Relaxed structures from a DFT study of an N vacancy near the interface of Al2O3 on GaN(0001)

They can include metastable forms and reference structures, such as a clean host or a free molecule. Learned potentials proposed many of the starting structures, and made any amorphous part.

A periodic cell (Al52Ga75H4N74O79, charge -3), relaxed in r2SCAN:
284
Lattice="11.4785 0 0 -0.4415 11.47 0 -0.3313 -0.3754 23.6772" pbc="T T T"
N 7.896 5.501 -0.002
N 0.816 10.104 0.017
N 8.763 2.464 0.093
N 2.55 4.005 0.07
N 10.995 4.778 0.082
N 6.564 0.17 0.237
N 0.356 1.693 0.184
N 4.787 6.266 0.174
N 1.716 7.067 0.232
N 10.075 7.869 0.24
N 6.983 8.544 0.151
N 3.932 9.369 0.192
N 9.172 10.903 0.281
Ga 5.187 1.49 0.681
Ga 2.176 2.196 0.711
Ga 7.382 3.753 0.69
Ga 9.625 6.023 0.743
Ga 10.491 3.017 0.771
Ga 4.337 4.468 0.759
Ga 1.25 5.249 0.797
Ga 6.605 6.732 0.814
Ga 3.512 7.571 0.831
Ga 0.372 8.367 0.817
Ga 2.567 10.634 0.753
Ga 10.984 11.346 0.806
Ga 8.318 0.752 0.873
Ga 8.703 9.09 0.888
Ga 5.698 9.822 0.853
N 9.737 6.063 2.627
N 5.2 1.444 2.659
N 2.117 2.203 2.672
N 10.502 2.983 2.714
N 7.41 3.761 2.663
N 4.323 4.488 2.705
N 1.266 5.269 2.727
N 0.396 8.354 2.742
N 2.561 10.628 2.707
N 10.957 11.381 2.741
N 8.296 0.717 2.794
N 6.596 6.745 2.765
N 3.472 7.56 2.756
N 8.728 9.101 2.802
N 5.677 9.84 2.783
Ga 5.667 3.227 3.344
Ga 6.518 0.182 3.386
Ga 3.445 0.945 3.353
Ga 0.346 1.71 3.366
Ga 8.709 2.533 3.412
Ga 2.567 3.979 3.367
Ga 10.968 4.767 3.366
Ga 4.808 6.262 3.382
Ga 1.696 7.05 3.39
Ga 10.093 7.824 3.363
Ga 3.887 9.355 3.386
Ga 0.81 10.126 3.406
Ga 9.174 10.893 3.415
Ga 8.032 5.511 3.506
Ga 6.977 8.521 3.453
N 6.502 0.148 5.334
N 3.395 0.928 5.309
N 0.3 1.701 5.321
N 5.568 3.183 5.287
N 2.504 3.977 5.322
N 10.941 4.76 5.316
N 4.703 6.276 5.319
N 1.648 7.05 5.335
N 10.07 7.857 5.306
N 3.857 9.352 5.335
N 0.77 10.117 5.346
N 8.64 2.579 5.367
N 6.951 8.458 5.393
N 9.135 10.902 5.36
Ga 9.45 6.022 5.736
Ga 4.279 4.486 5.93
Ga 11.355 -0.084 5.986
Ga 8.246 0.742 5.976
Ga 5.165 1.426 5.956
Ga 2.068 2.197 5.969
Ga 10.447 2.998 5.968
Ga 7.238 3.986 6.003
Ga 1.193 5.269 5.979
Ga 3.419 7.56 5.955
Ga 0.326 8.323 5.98
Ga 8.71 9.073 5.971
Ga 5.645 9.808 5.973
Ga 2.529 10.624 5.978
Ga 6.552 6.521 6.058
N 9.536 6.008 7.827
N -0.11 -0.101 7.947
N 8.255 0.667 7.937
N 5.139 1.443 7.914
N 2.062 2.192 7.939
N 10.478 2.951 7.94
N 4.277 4.504 7.891
N 3.386 7.571 7.913
N 0.309 8.306 7.939
N 8.728 9.089 7.931
N 5.601 9.886 7.928
N 2.502 10.619 7.934
N 7.369 3.714 7.994
N 1.18 5.26 7.956
N 6.48 6.835 8.017
Ga 5.59 3.223 8.538
Ga 2.529 3.977 8.533
Ga 10.845 4.765 8.533
Ga 4.715 6.296 8.519
Ga 10.015 7.755 8.537
Ga 6.943 8.622 8.536
Ga 3.836 9.354 8.546
Ga 6.475 0.205 8.575
Ga 3.39 0.922 8.58
Ga 0.305 1.67 8.608
Ga 8.701 2.449 8.554
Ga 7.802 5.525 8.566
Ga 1.637 7.052 8.571
Ga 0.751 10.076 8.602
Ga 9.158 10.874 8.572
N 4.727 6.317 10.45
N 6.436 0.264 10.547
N 3.364 0.914 10.55
N 8.71 2.439 10.513
N 5.579 3.242 10.487
N 2.562 3.969 10.504
N 10.835 4.742 10.546
N 10.028 7.741 10.523
N 6.953 8.681 10.481
N 3.823 9.368 10.496
N 9.181 10.883 10.531
N 0.3 1.624 10.614
N 7.778 5.528 10.554
N 1.661 7.022 10.57
N 0.765 10.011 10.576
Ga 1.18 5.207 10.99
Ga 10.447 2.929 11.134
Ga 7.359 3.712 11.05
Ga 4.327 4.559 11.088
Ga 6.471 6.873 11.061
Ga 3.443 7.586 11.107
Ga 8.746 9.103 11.082
Ga 5.594 9.929 11.084
Ga 8.247 0.659 11.194
Ga 5.077 1.526 11.214
Ga 2.07 2.203 11.153
Ga 0.296 8.225 11.234
Ga 2.5 10.598 11.198
Ga 9.502 6.014 11.27
Ga -0.546 11.263 11.286
H 8.271 0.579 12.73
O 1.106 4.999 12.84
O 6.532 7.385 12.845
O 7.289 3.344 12.893
O 4.768 4.808 12.933
O 3.836 7.522 12.921
O 9.046 8.952 12.927
O 5.289 10.007 12.906
O 4.631 2.025 13.032
O 1.824 2.4 13.001
O 10.403 2.991 13.099
O -0.279 10.684 13.094
O 2.529 10.819 13.09
O 8.997 6.136 13.158
O 0.197 7.838 13.168
Al 8.095 7.668 13.644
Al 5.605 3.36 13.771
Al 0.556 3.529 13.772
Al 5.259 8.392 13.813
Al 8.735 2.911 13.881
Al 4.004 6.076 13.936
Al 0.825 6.36 13.921
Al 4.116 10.897 13.984
Al 10.547 9.173 14.059
Al 1.111 11.113 14.272
Al 2.993 2.355 14.364
O 8.665 1.343 14.758
O -0.295 5.256 14.846
O 2.401 6.201 14.78
Al 9.337 5.753 14.917
O 6.953 8.622 14.861
O 5.565 0.471 15
O 4.138 3.637 15.012
O 4.227 9.422 15.004
O 0.438 0.772 15.148
O 5.06 6.866 15.084
O 9.653 7.638 15.122
O 3.11 0.72 15.187
O 6.648 2.982 15.249
O 8.965 4.031 15.182
O 0.718 9.62 15.234
O 9.444 10.247 15.214
Al 10.164 0.502 15.346
O 1.436 3.11 15.311
Al 7.04 1.179 15.591
O 7.515 5.946 15.669
Al 7.965 9.636 15.937
Al 6.491 7.323 16.131
Al 7.464 4.225 16.302
Al 4.52 0.849 16.5
Al 2.406 6.491 16.524
Al 0.681 1.977 16.583
Al -0.169 5.076 16.635
O 7.265 11.091 16.555
Al 4.347 3.97 16.735
Al 4.064 9.158 16.692
O 10.362 1.444 16.812
O 2.579 8.215 16.865
Al 0.978 9.12 16.893
O 9.719 5.837 16.963
O 0.742 6.489 16.966
Al 9.625 7.625 17.029
O 7.971 8.279 17.088
O 6.168 1.436 17.211
O 3.842 2.368 17.296
O 5.931 4.522 17.387
O 3.242 5.229 17.419
O 5.335 8.063 17.36
O 10.772 8.92 17.442
O 0.013 3.549 17.471
O 3.998 10.763 17.466
O 8.527 3.816 17.77
Al 9.604 2.463 17.997
Al 7.175 0.367 18.076
O 1.514 1.381 18.082
O 1.572 9.872 18.468
O 8.527 1.197 18.731
Al 9.077 5.363 18.693
Al 3.358 2.336 18.996
O 9.713 7.235 19.002
Al 5.087 7.686 19.076
Al 10.279 9.31 19.134
Al 1.547 -0.005 19.195
Al 5.914 4.651 19.22
O 2.166 3.682 19.315
O 8.686 10.134 19.325
O 5.928 10.808 19.257
O -0.615 11.025 19.312
Al 0.346 3.472 19.357
O 10.743 4.968 19.401
Al 2.953 5.327 19.377
O 4.667 6.02 19.412
O 3.763 8.827 19.405
Al 4.112 10.667 19.366
O 10.596 2.203 19.481
O 1.711 6.651 19.472
O 3.416 0.611 19.584
Al 1.965 8.46 19.647
Al 9.881 0.514 19.67
O 4.839 3.277 19.676
O 7.561 5.224 19.694
Al -0.165 6.67 19.791
O 6.516 8.105 19.935
Al 7.131 9.695 19.871
O 0.142 8.502 20.061
O 1.602 -0.264 21.12
O 6.76 2.098 21.313
O 0.57 3.638 21.271
O 3.077 5.131 21.296
O 3.996 10.628 21.315
O 9.334 0.638 21.392
O 3.414 2.289 21.52
O 8.991 3.863 21.546
O 5.831 4.787 21.5
O 10.798 6.318 21.522
O 2.064 8.674 21.461
Al 5.269 2.945 21.575
O 7.265 9.763 21.635
Al 3.181 0.465 21.688
Al 7.631 5.144 21.659
O 8.045 6.938 21.7
O 4.843 7.648 21.728
O 10.043 9.291 21.687
Al 0.499 9.615 21.766
Al 8.367 2.146 21.896
Al 2.256 3.645 21.875
Al 10.638 4.516 21.9
Al 6.65 8.072 21.906
Al 4.503 5.898 22
Al 3.686 9.014 22.027
Al 9.655 7.546 22.106
Al 8.783 10.496 22.149
H 0.004 1.295 22.839
H 6.273 -0.242 22.894
H 1.39 6.717 22.889
N 3.116 0.516 23.641
N 5.282 2.872 23.62

A periodic cell (Al52Ga75H4N74O79, charge -2, net moment 1 μB), relaxed in r2SCAN:
284
Lattice="11.4785 0 0 -0.4415 11.47 0 -0.3313 -0.3754 23.6772" pbc="T T T"
N 7.836 5.523 0.012
N 0.776 10.094 0.036
N 8.722 2.484 0.118
N 2.504 4.02 0.083
N 10.924 4.806 0.15
N 4.705 6.28 0.119
N 6.951 8.599 0.107
N 6.526 0.204 0.223
N 0.323 1.702 0.192
N 1.653 7.075 0.249
N 3.89 9.383 0.18
N 10.019 7.833 0.299
N 9.141 10.907 0.282
Ga 5.153 1.516 0.693
Ga 2.146 2.207 0.716
Ga 7.343 3.782 0.715
Ga 6.513 6.792 0.711
Ga 10.461 3.02 0.791
Ga 4.299 4.489 0.752
Ga 1.203 5.257 0.823
Ga 3.453 7.589 0.807
Ga 5.655 9.858 0.817
Ga 2.529 10.643 0.754
Ga 10.953 11.35 0.808
Ga 8.287 0.755 0.862
Ga 9.523 6.011 0.856
Ga 0.312 8.364 0.856
Ga 8.667 9.097 0.89
N 6.421 6.897 2.605
N 5.186 1.489 2.675
N 2.107 2.214 2.676
N 10.499 2.977 2.728
N 7.399 3.806 2.712
N 4.299 4.507 2.704
N 3.386 7.592 2.736
N 5.621 9.908 2.744
N 2.52 10.643 2.711
N 10.944 11.381 2.742
N 8.282 0.716 2.78
N 1.206 5.272 2.752
N 9.529 6.006 2.807
N 0.31 8.33 2.785
N 8.708 9.101 2.804
Ga 4.72 6.307 3.331
Ga 6.501 0.22 3.378
Ga 3.437 0.957 3.355
Ga 0.351 1.702 3.373
Ga 8.716 2.519 3.394
Ga 5.665 3.265 3.378
Ga 2.546 3.989 3.371
Ga 10.911 4.758 3.414
Ga 1.643 7.053 3.407
Ga 10.011 7.777 3.441
Ga 6.922 8.611 3.38
Ga 3.853 9.375 3.367
Ga 0.777 10.11 3.416
Ga 9.168 10.891 3.41
Ga 7.667 5.654 3.514
N 6.53 0.188 5.323
N 3.47 0.942 5.312
N 0.392 1.652 5.327
N 8.805 2.397 5.331
N 5.779 3.287 5.335
N 2.593 3.967 5.325
N 11.025 4.689 5.348
N 4.714 6.303 5.281
N 1.658 7.033 5.349
N 6.952 8.628 5.319
N 3.864 9.36 5.316
N 10.005 7.672 5.385
N 0.782 10.064 5.356
N 9.203 10.834 5.353
Ga 6.61 6.718 5.688
Ga 4.377 4.502 5.919
Ga 3.428 7.572 5.947
Ga 8.309 0.648 5.967
Ga 5.247 1.497 5.954
Ga 2.14 2.191 5.978
Ga 10.555 2.921 5.986
Ga 7.675 3.864 6.022
Ga 1.266 5.241 5.991
Ga 9.513 5.767 6.044
Ga 0.3 8.262 5.995
Ga 8.744 9.032 5.968
Ga 5.63 9.874 5.956
Ga 2.549 10.627 5.971
Ga -0.518 11.354 5.997
N 6.599 6.757 7.764
N 8.315 0.639 7.927
N 5.199 1.432 7.906
N 2.123 2.183 7.946
N 4.344 4.49 7.872
N 3.45 7.558 7.9
N 8.788 9.062 7.926
N 5.649 9.859 7.908
N 2.55 10.615 7.925
N -0.057 -0.119 7.958
N 10.548 2.922 7.961
N 7.443 3.691 7.988
N 1.25 5.237 7.971
N 9.662 5.998 8.007
N 0.368 8.292 7.952
Ga 4.827 6.286 8.426
Ga 5.662 3.212 8.509
Ga 2.605 3.964 8.541
Ga 6.995 8.559 8.456
Ga 3.881 9.346 8.531
Ga 6.533 0.181 8.557
Ga 3.449 0.915 8.58
Ga 0.376 1.644 8.632
Ga 8.769 2.414 8.568
Ga 10.945 4.716 8.605
Ga 7.875 5.502 8.555
Ga 1.701 7.034 8.573
Ga 10.091 7.765 8.594
Ga 0.81 10.062 8.608
Ga 9.209 10.848 8.574
N 5.646 3.234 10.449
N 4.813 6.311 10.375
N 7.004 8.636 10.414
N 6.504 0.232 10.514
N 3.421 0.908 10.547
N 8.766 2.42 10.516
N 2.625 3.96 10.513
N 7.83 5.518 10.536
N 3.87 9.36 10.48
N 9.234 10.864 10.528
N 0.37 1.612 10.64
N 10.903 4.714 10.59
N 1.718 7.01 10.57
N 10.093 7.74 10.561
N 0.823 10.002 10.583
Ga 7.412 3.699 11.041
Ga 4.402 4.554 11.05
Ga 1.25 5.197 11.011
Ga 5.653 9.898 11.039
Ga 6.531 6.852 11.057
Ga 3.515 7.565 11.064
Ga 8.786 9.087 11.075
Ga 8.298 0.637 11.191
Ga 5.161 1.507 11.179
Ga 2.145 2.198 11.201
Ga 10.501 2.901 11.155
Ga 2.557 10.596 11.204
Ga 9.555 6.002 11.27
Ga 0.361 8.222 11.253
Ga -0.493 11.251 11.29
H 8.317 0.553 12.725
O 6.588 7.38 12.826
O 7.327 3.362 12.882
O 4.786 4.783 12.908
O 1.13 5.021 12.854
O 3.89 7.491 12.879
O 9.074 8.964 12.921
O 5.35 9.978 12.867
O 4.787 1.943 12.963
O 1.847 2.446 13.048
O 10.412 2.989 13.107
O 9.035 6.13 13.148
O -0.239 10.7 13.097
O 2.571 10.837 13.101
O 0.233 7.855 13.182
Al 8.143 7.671 13.649
Al 5.615 3.322 13.733
Al 0.528 3.579 13.79
Al 5.299 8.366 13.79
Al 8.742 2.909 13.883
Al 4.027 6.055 13.915
Al 0.842 6.375 13.938
Al 4.188 10.876 13.922
Al 10.572 9.201 14.058
Al 1.138 11.15 14.296
Al 2.865 2.411 14.517
O 8.647 1.342 14.756
O -0.291 5.24 14.833
O 2.429 6.209 14.77
O 6.966 8.617 14.849
Al 9.339 5.742 14.917
O 5.53 0.46 15.009
O 4.118 3.629 14.995
O 4.256 9.408 14.966
O 5.084 6.85 15.058
O 9.651 7.632 15.111
O 0.412 0.799 15.152
O 3.035 0.767 15.237
O 6.634 2.985 15.236
O 8.971 4.021 15.19
O 0.721 9.65 15.242
O 9.441 10.25 15.212
Al 10.143 0.505 15.354
O 1.371 3.154 15.366
Al 7.014 1.181 15.583
O 7.524 5.943 15.666
Al 7.958 9.643 15.933
Al 6.497 7.322 16.122
Al 7.455 4.224 16.296
Al 4.487 0.846 16.493
Al 2.414 6.498 16.514
Al 0.628 1.969 16.62
Al -0.17 5.062 16.633
O 7.248 11.096 16.55
Al 4.348 3.975 16.727
Al 4.063 9.162 16.656
O 10.329 1.421 16.839
O 2.575 8.226 16.848
O 0.746 6.479 16.923
Al 0.976 9.131 16.895
O 9.723 5.836 16.959
Al 9.619 7.622 17.021
O 7.966 8.281 17.081
O 6.139 1.442 17.201
O 3.814 2.381 17.281
O 5.319 8.059 17.344
O 5.92 4.531 17.384
O 3.232 5.226 17.416
O 10.769 8.915 17.437
O -0.047 3.54 17.498
O 3.965 10.758 17.451
O 8.504 3.824 17.773
Al 9.581 2.472 18.01
Al 7.149 0.38 18.07
O 1.501 1.385 18.097
O 1.549 9.873 18.48
O 8.494 1.208 18.744
Al 9.051 5.371 18.691
Al 3.296 2.336 18.97
O 9.688 7.243 18.996
Al 5.059 7.692 19.062
Al 10.258 9.314 19.121
Al 1.523 -0.006 19.212
Al 5.882 4.652 19.221
O 5.896 10.813 19.239
O 2.11 3.685 19.32
O 8.668 10.141 19.319
O -0.64 11.031 19.321
Al 0.293 3.491 19.393
O 10.706 4.983 19.418
Al 2.912 5.326 19.367
O 4.633 6.028 19.422
O 3.735 8.829 19.408
Al 4.079 10.669 19.356
O 10.564 2.206 19.503
O 1.668 6.657 19.462
O 3.385 0.619 19.589
Al 9.85 0.518 19.678
O 4.787 3.285 19.669
O 7.532 5.224 19.699
Al 1.933 8.46 19.653
Al -0.207 6.68 19.816
Al 7.107 9.705 19.846
O 6.494 8.113 19.917
O 0.105 8.513 20.078
O 1.573 -0.267 21.138
O 6.723 2.109 21.328
O 0.518 3.657 21.311
O 3.025 5.134 21.277
O 3.965 10.638 21.314
O 9.304 0.646 21.407
O 3.382 2.301 21.545
O 5.793 4.791 21.497
O 2.031 8.669 21.465
Al 5.229 2.955 21.573
O 8.956 3.873 21.575
O 10.761 6.325 21.551
O 7.234 9.787 21.608
Al 3.153 0.473 21.694
Al 7.594 5.15 21.66
O 8.008 6.942 21.706
O 4.815 7.664 21.712
O 10.006 9.272 21.73
Al 0.463 9.604 21.776
Al 8.33 2.154 21.913
Al 2.215 3.657 21.885
Al 4.454 5.914 21.95
Al 6.622 8.098 21.872
Al 10.591 4.535 21.958
Al 3.654 9.023 22.014
Al 8.75 10.496 22.148
Al 9.611 7.534 22.155
H -0.029 1.305 22.847
H 6.23 -0.188 22.879
H 1.304 6.722 22.906
N 5.252 2.892 23.641
N 3.085 0.528 23.654

A periodic cell (Al52Ga75H4N74O79, charge -1), relaxed in r2SCAN:
284
Lattice="11.4785 0 0 -0.4415 11.47 0 -0.3313 -0.3754 23.6772" pbc="T T T"
N 7.853 5.465 0.019
N 0.787 10.064 0.038
N 8.753 2.42 0.068
N 2.509 3.995 0.088
N 10.937 4.778 0.144
N 6.533 0.146 0.218
N 0.332 1.671 0.192
N 4.756 6.247 0.18
N 6.963 8.521 0.163
N 3.902 9.343 0.199
N 1.687 7.042 0.272
N 10.038 7.797 0.311
N 9.156 10.863 0.279
Ga 7.338 3.684 0.609
Ga 5.149 1.457 0.658
Ga 2.151 2.18 0.711
Ga 8.296 0.709 0.837
Ga 10.465 2.993 0.771
Ga 4.304 4.453 0.754
Ga 1.207 5.229 0.832
Ga 6.572 6.708 0.811
Ga 3.489 7.549 0.846
Ga 5.671 9.801 0.837
Ga 2.538 10.606 0.752
Ga 10.963 11.321 0.804
Ga 9.537 5.972 0.853
Ga 0.337 8.333 0.851
Ga 8.684 9.062 0.9
N 7.349 3.592 2.538
N 5.16 1.396 2.638
N 2.107 2.198 2.676
N 10.494 2.97 2.717
N 4.295 4.484 2.71
N 2.534 10.6 2.711
N 10.955 11.369 2.742
N 8.286 0.649 2.757
N 1.198 5.258 2.77
N 9.536 5.983 2.807
N 6.572 6.728 2.773
N 3.454 7.538 2.781
N 0.35 8.311 2.78
N 8.729 9.076 2.813
N 5.654 9.823 2.765
Ga 3.418 0.92 3.345
Ga 8.714 2.448 3.335
Ga 5.613 3.173 3.297
Ga 6.504 0.164 3.36
Ga 0.344 1.702 3.363
Ga 2.537 3.98 3.372
Ga 10.894 4.758 3.432
Ga 4.804 6.255 3.402
Ga 1.68 7.035 3.416
Ga 10.045 7.776 3.417
Ga 6.97 8.534 3.425
Ga 3.874 9.343 3.383
Ga 0.789 10.1 3.412
Ga 9.181 10.868 3.403
Ga 7.77 5.284 3.49
N 6.515 0.199 5.307
N 3.416 0.946 5.302
N 0.348 1.738 5.319
N 8.75 2.451 5.29
N 5.591 3.203 5.253
N 2.522 4.027 5.329
N 10.119 7.89 5.349
N 3.878 9.365 5.332
N 9.202 10.92 5.347
N 10.834 4.838 5.384
N 4.906 6.307 5.353
N 1.71 7.057 5.361
N 6.993 8.664 5.353
N 0.8 10.138 5.353
Ga 7.417 3.855 5.669
Ga 5.184 1.459 5.94
Ga 4.335 4.531 5.914
Ga -0.076 -0.046 5.989
Ga 8.285 0.703 5.952
Ga 2.11 2.232 5.969
Ga 10.484 3.013 5.966
Ga 1.172 5.295 5.995
Ga 9.407 6.194 6.045
Ga 6.824 6.825 6.022
Ga 3.509 7.558 5.96
Ga 0.386 8.348 5.998
Ga 8.776 9.14 5.979
Ga 5.644 9.89 5.962
Ga 2.557 10.643 5.978
N 7.432 3.824 7.757
N 8.299 0.708 7.908
N 5.188 1.484 7.889
N 2.107 2.227 7.934
N 10.53 2.986 7.932
N 4.321 4.543 7.862
N 3.441 7.6 7.911
N 8.784 9.133 7.939
N 5.644 9.915 7.914
N 2.551 10.658 7.93
N -0.06 -0.063 7.95
N 1.23 5.286 7.968
N 9.644 6.07 8
N 6.545 6.866 7.969
N 0.37 8.348 7.956
Ga 5.678 3.284 8.439
Ga 6.522 0.237 8.547
Ga 8.724 2.521 8.471
Ga 2.587 4.005 8.532
Ga 4.783 6.328 8.487
Ga 6.995 8.661 8.533
Ga 3.879 9.389 8.543
Ga 3.438 0.966 8.576
Ga 0.355 1.704 8.618
Ga 10.92 4.779 8.581
Ga 7.86 5.564 8.554
Ga 1.692 7.082 8.576
Ga 10.089 7.836 8.612
Ga 0.808 10.118 8.615
Ga 9.205 10.924 8.576
N 8.741 2.499 10.43
N 5.654 3.286 10.389
N 4.786 6.344 10.419
N 6.501 0.277 10.499
N 3.41 0.955 10.536
N 2.613 3.999 10.502
N 7.825 5.557 10.528
N 7.006 8.703 10.467
N 3.867 9.402 10.489
N 9.229 10.924 10.529
N 0.355 1.665 10.624
N 10.892 4.767 10.566
N 1.708 7.056 10.57
N 10.085 7.795 10.568
N 0.817 10.051 10.585
Ga 7.401 3.75 11.043
Ga 1.238 5.239 11.003
Ga 8.293 0.721 11.145
Ga 5.164 1.557 11.141
Ga 10.474 2.955 11.12
Ga 4.394 4.577 11.052
Ga 6.522 6.896 11.056
Ga 3.5 7.611 11.087
Ga 8.786 9.149 11.103
Ga 5.647 9.954 11.06
Ga 2.133 2.241 11.2
Ga 2.554 10.644 11.205
Ga -0.057 -0.168 11.296
Ga 9.548 6.046 11.264
Ga 0.356 8.268 11.262
H 8.351 0.718 12.682
O 1.108 5.042 12.838
O 6.589 7.394 12.833
O 4.822 1.946 12.923
O 7.319 3.39 12.87
O 4.766 4.784 12.913
O 3.885 7.525 12.894
O 9.076 8.99 12.938
O 5.359 10.008 12.882
O 1.838 2.47 13.049
O 10.391 3.01 13.071
O 9.039 6.148 13.134
O -0.241 10.724 13.096
O 2.569 10.858 13.099
O 0.234 7.875 13.179
Al 5.605 3.32 13.734
Al 8.148 7.685 13.655
Al 0.501 3.603 13.781
Al 5.307 8.386 13.801
Al 8.726 2.901 13.871
Al 4.027 6.077 13.911
Al 0.837 6.389 13.938
Al 4.184 10.893 13.926
Al 10.576 9.219 14.07
Al 1.136 11.164 14.307
Al 2.822 2.424 14.545
O 8.64 1.335 14.756
O -0.296 5.242 14.822
O 2.428 6.205 14.761
Al 9.335 5.737 14.906
O 6.969 8.621 14.856
O 5.511 0.483 15.014
O 4.113 3.599 15.001
O 4.259 9.424 14.969
O 5.085 6.859 15.06
O 9.648 7.627 15.107
O 0.402 0.807 15.159
O 3.014 0.773 15.241
O 6.639 2.982 15.227
O 8.972 4.015 15.176
O 0.717 9.655 15.242
O 9.444 10.25 15.229
Al 10.134 0.508 15.363
O 1.337 3.169 15.366
Al 7.007 1.18 15.591
O 7.525 5.938 15.659
Al 7.96 9.64 15.947
Al 6.501 7.317 16.124
Al 7.459 4.218 16.289
Al 4.478 0.845 16.504
Al 2.417 6.487 16.51
Al 0.612 1.971 16.635
Al -0.164 5.051 16.626
O 7.235 11.089 16.554
Al 4.344 3.961 16.731
Al 4.068 9.155 16.656
O 10.315 1.424 16.848
O 2.58 8.216 16.838
O 0.746 6.475 16.911
Al 0.979 9.115 16.893
O 9.727 5.821 16.96
Al 9.622 7.606 17.014
O 7.971 8.27 17.085
O 6.134 1.439 17.211
O 3.803 2.372 17.294
O 5.325 8.053 17.348
O 5.921 4.518 17.378
O 3.229 5.213 17.414
O 10.774 8.893 17.434
O -0.034 3.54 17.51
O 3.968 10.75 17.456
O 8.5 3.812 17.77
Al 9.555 2.452 18.029
Al 7.132 0.361 18.078
O 1.491 1.378 18.111
O 1.557 9.85 18.479
Al 9.056 5.357 18.693
O 8.483 1.178 18.755
Al 3.293 2.319 18.988
O 9.695 7.228 19.003
Al 5.065 7.67 19.062
Al 10.256 9.278 19.12
Al 1.518 -0.031 19.206
Al 5.887 4.636 19.212
O 2.117 3.676 19.339
O 8.666 10.105 19.347
O 5.895 10.786 19.253
O -0.642 11 19.3
Al 0.294 3.468 19.392
O 10.702 4.961 19.436
Al 2.921 5.312 19.379
O 4.639 6.005 19.417
O 3.739 8.803 19.418
Al 4.077 10.643 19.359
O 10.554 2.185 19.508
O 1.671 6.635 19.466
O 3.382 0.592 19.593
Al 9.852 0.481 19.668
O 4.795 3.267 19.674
O 7.535 5.204 19.702
Al 1.938 8.438 19.656
Al -0.2 6.658 19.821
O 6.49 8.08 19.938
Al 7.1 9.674 19.871
O 0.113 8.493 20.08
O 1.563 -0.299 21.133
O 6.732 2.092 21.319
O 0.523 3.626 21.315
O 3.043 5.121 21.308
O 3.961 10.608 21.324
O 9.316 0.599 21.395
O 3.365 2.27 21.526
O 5.801 4.768 21.514
O 2.036 8.637 21.475
Al 5.226 2.927 21.552
O 8.966 3.846 21.569
O 10.78 6.305 21.561
O 7.231 9.74 21.64
Al 3.142 0.442 21.681
Al 7.601 5.118 21.656
O 8.019 6.908 21.724
O 4.822 7.63 21.747
O 10.017 9.234 21.739
Al 0.467 9.571 21.772
Al 8.353 2.114 21.871
Al 2.219 3.636 21.882
Al 10.598 4.512 21.946
Al 6.626 8.049 21.903
Al 4.476 5.883 21.999
Al 3.658 8.99 22.026
Al 8.76 10.455 22.143
Al 9.623 7.501 22.165
H -0.02 1.274 22.848
H 6.238 -0.269 22.875
H 1.358 6.69 22.929
N 3.075 0.49 23.645
N 5.224 2.84 23.599
